Relaxed crystal structures

Ga3S4 (R-3m), relaxed in r2SCAN+rVV10:
{"group": "R-3m", "cell": {"a": 3.559, "c": 35.357}, "sites": [["Ga", "3a", 0, 0, 0], ["Ga", "6c", 0, 0, 0.242], ["S", "6c", 0, 0, 0.1224], ["S", "6c", 0, 0, 0.3736]]}

Ga3S4 (C2/m), relaxed in r2SCAN+rVV10:
{"group": "C2/m", "cell": {"a": 13.537, "b": 3.621, "c": 13.7, "beta": 107.6}, "sites": [["Ga", "4i", 0.0141, 0, 0.0915], ["Ga", "4i", 0.7204, 0, 0.2879], ["Ga", "4i", 0.4777, 0, 0.3184], ["S", "4i", 0.1908, 0, 0.1766], ["S", "4i", 0.4337, 0, 0.1417], ["S", "4i", 0.643, 0, 0.4075], ["S", "4i", 0.8978, 0, 0.3689]]}

Ga3S4 (P2/c), relaxed in r2SCAN+rVV10:
{"group": "P2/c", "cell": {"a": 13.755, "b": 7.294, "c": 6.299, "beta": 98.82}, "sites": [["Ga", "4g", 0.089, 0.1344, 0.2872], ["Ga", "4g", 0.3114, 0.1276, 0.0185], ["Ga", "4g", 0.3034, 0.6263, 0.0185], ["S", "4g", 0.1476, 0.1385, 0.9568], ["S", "4g", 0.1441, 0.6163, 0.9734], ["S", "4g", 0.3818, 0.1252, 0.3778], ["S", "4g", 0.3827, 0.6222, 0.3772]]}

Ga3S4 (P1), relaxed in r2SCAN+rVV10:
{"group": "P1", "cell": {"a": 5.113, "b": 8.208, "c": 8.205, "alpha": 72.47, "beta": 71.81, "gamma": 90}, "sites": [["Ga", "1a", 0.29, 0.02, 0.015], ["Ga", "1a", 0.7269, 0.5889, 0.2514], ["Ga", "1a", 0.1708, 0.2451, 0.3724], ["Ga", "1a", 0.625, 0.938, 0.475], ["Ga", "1a", 1.0581, 0.5851, 0.5988], ["Ga", "1a", 0.4349, 0.5896, -0.0829], ["S", "1a", 0.6185, 0.7708, 0.0227], ["S", "1a", 1.0427, 0.4177, 0.1351], ["S", "1a", 0.502, 0.0987, 0.2394], ["S", "1a", 0.9439, 0.7648, 0.3544], ["S", "1a", 0.3783, 0.412, 0.4922], ["S", "1a", 0.8124, 0.0888, 0.6016], ["S", "1a", 0.255, 0.7665, 0.706], ["S", "1a", 0.7112, 0.4086, 0.8144]]}

Ga3S4 (Imm2), relaxed in r2SCAN+rVV10:
{"group": "Imm2", "cell": {"a": 11.216, "b": 10.174, "c": 6.104}, "sites": [["Ga", "4c", 0.1074, 0, 0], ["Ga", "8e", 0.1595, 0.2021, 0.5334], ["S", "8e", 0.1692, 0.1964, 0.1601], ["S", "4c", 0.2148, 0, 0.6796], ["S", "4d", 0, 0.2959, 0.6763]]}

Ga3S4 (Pnnm), relaxed in r2SCAN+rVV10:
{"group": "Pnnm", "cell": {"a": 11.952, "b": 15.205, "c": 3.634}, "sites": [["Ga", "4g", 0.9585, 0.0723, 0], ["Ga", "4g", 0.2133, 0.3433, 0], ["Ga", "4g", 0.4477, 0.2122, 0], ["S", "4g", 0.7632, 0.0694, 0], ["S", "4g", 0.526, 0.3495, 0], ["S", "4g", 0.2642, 0.2041, 0], ["S", "4g", 0.0206, 0.364, 0]]}

Ga3S4 (P3m1), no spin, relaxed in r2SCAN+rVV10:
{"group": "P3m1", "cell": {"a": 3.592, "c": 25.828}, "sites": [["S", "1a", 0, 0, 0], ["Ga", "1b", "1/3", "2/3", 0.0412], ["Ga", "1b", "1/3", "2/3", 0.1356], ["S", "1a", 0, 0, 0.1768], ["S", "1b", "1/3", "2/3", 0.2999], ["Ga", "1c", "2/3", "1/3", 0.3402], ["S", "1c", "2/3", "1/3", 0.4249], ["Ga", "1a", 0, 0, 0.4846], ["S", "1b", "1/3", "2/3", 0.5283], ["S", "1c", "2/3", "1/3", 0.6489], ["Ga", "1a", 0, 0, 0.6926], ["S", "1b", "1/3", "2/3", 0.7523], ["Ga", "1b", "1/3", "2/3", 0.837], ["S", "1c", "2/3", "1/3", 0.8773]]}

Ga3S4 (P1), relaxed in r2SCAN+rVV10:
{"group": "P1", "cell": {"a": 6.499, "b": 6.497, "c": 33.508, "alpha": 91.06, "beta": 86.96, "gamma": 120.28}, "sites": [["Ga", "1a", 0, 0, 0], ["Ga", "1a", 0.3514, 0.6914, -0.0013], ["Ga", "1a", 0.6705, 0.351, 0.0001], ["Ga", "1a", 0.6608, 0.6757, 0.027], ["Ga", "1a", 0.6138, 0.6744, 0.097], ["Ga", "1a", 0.9849, 0.3609, 0.1011], ["Ga", "1a", 0.9312, 0.0006, 0.1882], ["Ga", "1a", 0.6228, 0.3676, 0.1889], ["Ga", "1a", 0.2613, 0.0298, 0.2777], ["Ga", "1a", 0.8889, 0.3351, 0.2793], ["Ga", "1a", 0.8929, 0.036, 0.3687], ["Ga", "1a", 0.199, 0.6647, 0.3672], ["Ga", "1a", 0.1586, -0.0005, 0.4584], ["Ga", "1a", 0.5307, 0.6944, 0.4567], ["Ga", "1a", 0.1632, 0.7018, 0.548], ["Ga", "1a", 0.4689, 0.3303, 0.5463], ["Ga", "1a", 0.4285, 0.6647, 0.6376], ["Ga", "1a", 0.8005, 0.3597, 0.6359], ["Ga", "1a", 0.7393, -0.0041, 0.7254], ["Ga", "1a", 0.4332, 0.3673, 0.7272], ["Ga", "1a", 0.0687, 0.0251, 0.8153], ["Ga", "1a", 0.6969, 0.3298, 0.8166], ["Ga", "1a", 0.7004, 0.0126, 0.9065], ["Ga", "1a", 0.0238, 0.6842, 0.9056], ["S", "1a", 0.3329, 0.0138, 0.0218], ["S", "1a", 1.0009, 0.3462, 0.0247], ["S", "1a", 0.9655, 0.0117, 0.1195], ["S", "1a", 0.2911, 0.6783, 0.1238], ["S", "1a", 0.6285, 0.3376, 0.1203], ["S", "1a", 0.2761, 0.016, 0.2091], ["S", "1a", 0.6132, 0.6804, 0.2137], ["S", "1a", 0.9454, 0.3475, 0.2107], ["S", "1a", 0.9049, 0.005, 0.3001], ["S", "1a", 0.2354, 0.6748, 0.2985], ["S", "1a", 0.5685, 0.334, 0.3048], ["S", "1a", 0.2147, 0.0122, 0.3897], ["S", "1a", 0.546, 0.6831, 0.3881], ["S", "1a", 0.8858, 0.3476, 0.3944], ["S", "1a", 0.8379, -0.0024, 0.484], ["S", "1a", 0.175, 0.6702, 0.4794], ["S", "1a", 0.5046, 0.3396, 0.4776], ["S", "1a", 0.1559, 0.0134, 0.5736], ["S", "1a", 0.4848, 0.6778, 0.569], ["S", "1a", 0.8161, 0.3488, 0.5672], ["S", "1a", 0.7748, 0.005, 0.6568], ["S", "1a", 0.1078, 0.663, 0.6631], ["S", "1a", 0.4449, 0.3355, 0.6586], ["S", "1a", 0.0861, 0.0143, 0.7465], ["S", "1a", 0.4254, 0.6792, 0.7526], ["S", "1a", 0.7558, 0.3439, 0.7481], ["S", "1a", 0.7122, -0.0002, 0.8376], ["S", "1a", 0.0393, 0.6704, 0.8368], ["S", "1a", 0.3779, 0.3314, 0.8417], ["S", "1a", 0.0354, 0.0262, 0.9273], ["S", "1a", 0.3476, 0.6775, 0.9272], ["S", "1a", 0.6914, 0.3406, 0.9289]]}

Ga3S4 (P21/c), relaxed in r2SCAN+rVV10:
{"group": "P2_1/c", "cell": {"a": 7.285, "b": 6.049, "c": 15.983, "beta": 115.45}, "sites": [["Ga", "4e", 0.0888, 0.0233, 0.0848], ["Ga", "4e", 0.0734, 0.0298, 0.3162], ["Ga", "4e", 0.5448, 0.0293, 0.3158], ["S", "4e", 0.9038, 0.91, 0.1651], ["S", "4e", 0.4269, 0.9103, 0.1639], ["S", "4e", 0.3793, 0.8853, 0.3907], ["S", "4e", 0.8759, 0.9064, 0.387]]}

Ga3S4 (P-1), relaxed in r2SCAN+rVV10:
{"group": "P-1", "cell": {"a": 6.297, "b": 7.297, "c": 19.926, "alpha": 89.51, "beta": 83.84, "gamma": 89.75}, "sites": [["Ga", "2i", 0.9775, 0.522, 0.0603], ["Ga", "2i", 0.4829, 0.2569, 0.061], ["Ga", "2i", 0.4989, 0.748, 0.0618], ["Ga", "2i", 0.2761, -0.008, 0.2194], ["Ga", "2i", 0.7694, 0.2752, 0.2187], ["Ga", "2i", 0.877, 0.0019, 0.3687], ["Ga", "2i", 0.3764, 0.2548, 0.3701], ["Ga", "2i", 0.8783, 0.5006, 0.3666], ["Ga", "2i", 0.3786, 0.7562, 0.3667], ["S", "2i", 0.2916, 0.0012, 0.1064], ["S", "2i", 0.8104, 0.2465, 0.1063], ["S", "2i", 0.8042, 0.7623, 0.1083], ["S", "2i", 0.2954, 0.503, 0.112], ["S", "2i", 0.9094, -0.0034, 0.2561], ["S", "2i", 0.9236, 0.5195, 0.2574], ["S", "2i", 0.4059, 0.2684, 0.257], ["S", "2i", 0.4305, 0.7449, 0.2575], ["S", "2i", 0.1929, 0.0041, 0.4192], ["S", "2i", 0.1951, 0.5037, 0.4197], ["S", "2i", 0.6937, 0.2507, 0.4191], ["S", "2i", 0.6957, 0.7522, 0.4196]]}

Ga3S4 (Cmcm), relaxed in r2SCAN+rVV10:
{"group": "Cmcm", "cell": {"a": 3.62, "b": 13.516, "c": 26.241}, "sites": [["Ga", "8f", 0, 0.8623, 0.2037], ["Ga", "8f", 0, 0.2154, 0.1066], ["Ga", "8f", 0, 0.4673, 0.0901], ["S", "8f", 0, 0.7109, 0.1624], ["S", "8f", 0, 0.4575, 0.1776], ["S", "8f", 0, 0.3283, 0.0464], ["S", "8f", 0, 0.0634, 0.0654]]}

Ga3S4 (C2/m), relaxed in r2SCAN+rVV10:
{"group": "C2/m", "cell": {"a": 36.153, "b": 3.628, "c": 15.231, "beta": 79.52}, "sites": [["Ga", "4i", 0.6523, 0, 0.5033], ["Ga", "4i", 0.0698, 0, 0.6234], ["Ga", "4i", 0.1488, 0, 0.7215], ["Ga", "4i", 0.3201, 0, 0.6535], ["Ga", "4i", 0.7364, 0, 0.7653], ["Ga", "4i", 0.8121, 0, 0.873], ["Ga", "4i", 0.9854, 0, 0.9347], ["Ga", "4i", 0.4024, 0, 0.8874], ["Ga", "4i", 0.4813, 0, 0.7212], ["S", "4i", 0.5867, 0, 0.5289], ["S", "4i", 0.1755, 0, 0.5725], ["S", "4i", 0.087, 0, 0.7546], ["S", "4i", 0.671, 0, 0.7913], ["S", "4i", 0.2547, 0, 0.6723], ["S", "4i", 0.8407, 0, 0.7249], ["S", "4i", 0.7502, 0, 0.9], ["S", "4i", 0.3375, 0, 0.937], ["S", "4i", 0.9196, 0, 0.9671], ["S", "4i", 0.5079, 0, 0.8463], ["S", "4i", 0.4196, 0, 0.741], ["S", "4i", 0.005, 0, 0.6332]]}

Ga3S4 (Cc), relaxed in r2SCAN+rVV10:
{"group": "Cc", "cell": {"a": 7.063, "b": 12.483, "c": 14.112, "beta": 97.31}, "sites": [["Ga", "4a", 0, 0.0471, 0], ["Ga", "4a", 0.0877, 0.4218, 0.8553], ["Ga", "4a", 0.2433, 0.1918, 0.5012], ["Ga", "4a", 0.2894, 0.3045, 0.0919], ["Ga", "4a", 0.3308, 0.1843, 0.8525], ["Ga", "4a", 0.3316, 0.3194, 0.2651], ["S", "4a", 0.0452, 0.4147, 0.2801], ["S", "4a", 0.0639, 0.0733, 0.8457], ["S", "4a", 0.2074, 0.4638, 0.0099], ["S", "4a", 0.2229, 0.0456, 0.5883], ["S", "4a", 0.2619, 0.3294, 0.7649], ["S", "4a", 0.2892, 0.159, 0.3451], ["S", "4a", 0.4772, 0.1996, 0.0072], ["S", "4a", 0.4928, 0.2903, 0.5754]]}
